Relaxed structures: C2/m TaAs2(20-1) on F-43m BeTe(110)

5 cells of TaAs2(20-1) on 5 of BeTe(110), with [1-12] along [1-1-2]; the film is strained by +0.2% and −3.0% in the plane and +0.7% along its normal. The learned potential PET-MAD placed the film on the substrate, for up to three pairs of terminations. DFT then relaxed up to 6 Å on each side of the interface, with the rest of the substrate held and the rest of the film rigid, and the same atoms of each slab alone.

The interface (60 As, 50 Be, 30 Ta and 50 Te atoms), relaxed in r2SCAN+rVV10:
190
Lattice="3.9915 5.6448 0 -11.9745 11.2897 0 0 0 46.08" pbc="T T F"
Te 0.005 1.301 6.882
Te -3.986 6.946 6.882
Te 0.005 6.946 6.882
Te -7.978 12.591 6.882
Te -3.986 12.591 6.882
Be -1.991 2.413 7.523
Be -5.982 8.058 7.523
Be -1.991 8.058 7.523
Be -9.974 13.702 7.523
Be -5.982 13.702 7.523
Be 0.002 0.013 8.964
Te -1.993 4.237 9.046
Te 1.998 4.237 9.046
Be -3.989 5.658 8.964
Be 0.002 5.658 8.964
Te -9.976 9.882 9.046
Te -5.985 9.882 9.046
Te -1.993 9.882 9.046
Be -7.981 11.303 8.964
Be -3.989 11.303 8.964
Te 0.002 1.399 11.011
Be -1.994 2.812 11.037
Te -3.99 7.044 11.011
Te 0.002 7.044 11.011
Be -5.985 8.457 11.037
Be -1.994 8.457 11.037
Te -7.981 12.689 11.011
Te -3.99 12.689 11.011
Be -9.977 14.102 11.037
Be -5.985 14.102 11.037
Be 0 0 13.007
Te -1.996 4.234 13.007
Te 1.996 4.234 13.007
Be -3.992 5.645 13.007
Be 0 5.645 13.007
Te -9.979 9.879 13.007
Te -5.987 9.879 13.007
Te -1.996 9.879 13.007
Be -7.983 11.29 13.007
Be -3.992 11.29 13.007
Te 0 1.411 15.003
Be -1.996 2.822 15.003
Be 1.996 2.822 15.003
Te -3.992 7.056 15.003
Te 0 7.056 15.003
Be -5.987 8.467 15.003
Be -1.996 8.467 15.003
Te -7.983 12.701 15.003
Te -3.992 12.701 15.003
Be -5.987 14.112 15.003
Be 0 0 16.999
Te -1.996 4.234 16.999
Te 1.996 4.234 16.999
Be -3.992 5.645 16.999
Be 0 5.645 16.999
Te -9.979 9.879 16.999
Te -5.987 9.879 16.999
Te -1.996 9.879 16.999
Be -7.983 11.29 16.999
Be -3.992 11.29 16.999
Te 0 1.411 18.994
Be -1.996 2.822 18.994
Be 1.996 2.822 18.994
Te -3.992 7.056 18.994
Te 0 7.056 18.994
Be -5.987 8.467 18.994
Be -1.996 8.467 18.994
Te -7.983 12.701 18.994
Te -3.992 12.701 18.994
Be -5.987 14.112 18.994
Te -1.97 4.318 20.918
Te -2.039 9.882 20.946
Te 2.031 4.253 20.989
Be -4.022 5.636 21.003
Be 0.063 5.665 20.963
Te -9.999 9.828 20.991
Te -5.982 9.895 21.019
Be -11.943 11.302 20.984
Be -8.032 11.277 21.032
Be -3.995 11.329 21.021
Be -1.901 2.913 22.837
Te 0.065 7.204 22.84
Be -2.052 8.314 22.787
Te 0.026 1.514 22.913
Be -6.106 13.991 22.947
Be 1.98 2.907 23.025
Be -5.927 8.438 22.997
Te -3.956 12.761 23.036
Te -4.017 6.92 23.085
Te -8.11 12.637 23.077
Te -2 9.656 24.716
Te -1.682 4.368 24.832
Te -10.317 9.766 24.828
Te -5.921 10.127 24.79
Be -0.035 0.168 24.887
Te 1.923 4.554 24.896
Be 0.135 6.111 24.953
Be -3.734 11.311 25.001
Be -3.936 5.202 25.054
Be -8.27 11.081 25.052
As 0.657 7.171 26.984
As 0.011 0.521 27.109
As -2.496 8.352 27.188
As -8.666 10.745 27.245
As -3.095 11.713 27.156
As -9.233 13.767 27.239
As -3.821 4.919 27.295
As -5.708 9.419 27.289
As -6.101 12.723 27.271
As -0.586 3.683 27.418
Ta 1.719 4.826 27.9
Ta -7.031 15.088 27.931
Ta -1.525 6.042 28.013
Ta -4.753 7.137 28.021
Ta -7.949 8.336 28.078
Ta -1.386 1.767 29.006
Ta -0.545 8.61 29.029
Ta -3.727 9.789 29.048
Ta -10.099 12.001 29.093
Ta -6.895 10.897 29.17
As 0.945 3.034 29.64
As -7.851 13.257 29.64
As -2.264 4.156 29.682
As -5.456 5.304 29.711
As -4.684 12.124 29.713
As 3.56 5.071 29.882
As 0.363 6.213 29.89
As -2.835 7.381 29.891
As -6.01 8.487 29.932
As -9.219 9.634 29.957
As -1.452 1.597 31.791
As -0.651 8.368 31.793
As -3.838 9.516 31.81
As -7.035 10.65 31.839
As -10.233 11.774 31.813
As 1.181 3.65 32.026
As -2.013 4.779 32.026
As -5.206 5.908 32.026
As -4.408 12.682 32.026
As -7.601 13.811 32.026
Ta 3.447 4.881 32.636
Ta 0.254 6.01 32.636
Ta -2.939 7.139 32.636
Ta -6.132 8.268 32.636
Ta -9.325 9.397 32.636
Ta 0.441 1.794 33.755
Ta -2.752 2.923 33.755
Ta -1.954 9.697 33.755
Ta -5.147 10.825 33.755
Ta -8.34 11.954 33.755
As -0.487 4.156 34.366
As -3.681 5.285 34.366
As -2.882 12.059 34.366
As -6.075 13.188 34.366
As -9.269 14.317 34.366
As 2.15 6.203 34.587
As -1.043 7.332 34.587
As -4.236 8.461 34.587
As -7.429 9.59 34.587
As -10.623 10.719 34.587
As 0.332 1.567 36.443
As 1.13 8.341 36.443
As -2.063 9.47 36.443
As -5.256 10.599 36.443
As -8.449 11.728 36.443
As -0.214 4.747 36.681
As -3.407 5.876 36.681
As -6.601 7.005 36.681
As -5.802 13.778 36.681
As -8.995 14.908 36.681
Ta 2.038 5.966 37.313
Ta -1.155 7.095 37.313
Ta -4.349 8.224 37.313
Ta -7.542 9.353 37.313
Ta -10.735 10.482 37.313
Ta -0.958 2.906 38.364
Ta -4.151 4.035 38.364
Ta -3.353 10.809 38.364
Ta -6.546 11.938 38.364
Ta -9.739 13.066 38.364
As 1.263 4.089 39.085
As -1.93 5.218 39.085
As -5.123 6.347 39.085
As -4.325 13.121 39.085
As -7.518 14.25 39.085
As -0.034 0.588 39.261
As 0.764 7.362 39.261
As -2.429 8.491 39.261
As -5.622 9.62 39.261
As -8.816 10.748 39.261

The strained slab of C2/m TaAs2(20-1) alone (60 As and 30 Ta atoms), relaxed in r2SCAN+rVV10:
90
Lattice="3.9915 5.6448 0 -11.9745 11.2897 0 0 0 25.6" pbc="T T F"
As -0.038 0.587 6.756
As 0.76 7.361 6.756
As -2.433 8.49 6.756
As -5.626 9.619 6.756
As -8.819 10.748 6.756
As -0.556 3.817 6.862
As -3.749 4.946 6.861
As -2.95 11.72 6.861
As -6.144 12.849 6.861
As -9.337 13.977 6.861
Ta 1.68 5.012 7.592
Ta -1.513 6.141 7.592
Ta -4.706 7.27 7.592
Ta -7.9 8.399 7.592
Ta -7.101 15.173 7.592
Ta -1.338 1.932 8.694
Ta -0.539 8.706 8.693
Ta -3.732 9.835 8.694
Ta -6.926 10.964 8.694
Ta -10.119 12.093 8.694
As 0.935 3.164 9.252
As -2.258 4.293 9.252
As -5.452 5.422 9.252
As -4.653 12.196 9.252
As -7.847 13.325 9.252
As 3.571 5.209 9.514
As 0.377 6.338 9.514
As -2.816 7.467 9.514
As -6.009 8.596 9.513
As -9.202 9.725 9.514
As -1.454 1.695 11.41
As -0.656 8.468 11.41
As -3.849 9.597 11.41
As -7.042 10.726 11.41
As -10.235 11.855 11.41
As 1.179 3.739 11.631
As -2.014 4.868 11.631
As -5.207 5.997 11.631
As -4.409 12.771 11.631
As -7.602 13.9 11.631
Ta 3.446 4.971 12.242
Ta 0.253 6.099 12.242
Ta -2.941 7.229 12.242
Ta -6.134 8.357 12.242
Ta -9.327 9.486 12.242
Ta 0.439 1.883 13.36
Ta -2.754 3.012 13.36
Ta -1.956 9.786 13.36
Ta -5.149 10.915 13.36
Ta -8.342 12.044 13.36
As -0.489 4.246 13.971
As -3.682 5.375 13.971
As -6.875 6.504 13.971
As -6.077 13.277 13.971
As -9.27 14.406 13.971
As 2.148 6.293 14.192
As -1.045 7.422 14.192
As -4.238 8.551 14.192
As -7.431 9.68 14.192
As -10.624 10.809 14.192
As 0.33 1.656 16.049
As -2.863 2.785 16.049
As -2.065 9.559 16.049
As -5.258 10.688 16.049
As -8.451 11.817 16.049
As -0.216 4.836 16.286
As -3.409 5.965 16.286
As -6.602 7.094 16.286
As -5.804 13.868 16.286
As -8.997 14.997 16.286
Ta 2.036 6.056 16.918
Ta -1.157 7.185 16.918
Ta -4.35 8.314 16.918
Ta -7.543 9.443 16.918
Ta -10.737 10.572 16.918
Ta -0.96 2.995 17.97
Ta -4.153 4.124 17.97
Ta -3.355 10.898 17.97
Ta -6.548 12.027 17.97
Ta -9.741 13.156 17.97
As 1.262 4.178 18.691
As -1.932 5.308 18.691
As -5.125 6.436 18.691
As -4.327 13.21 18.691
As -7.52 14.339 18.691
As -0.036 0.677 18.867
As 0.762 7.451 18.867
As -2.431 8.58 18.867
As -5.624 9.709 18.867
As -8.817 10.838 18.867
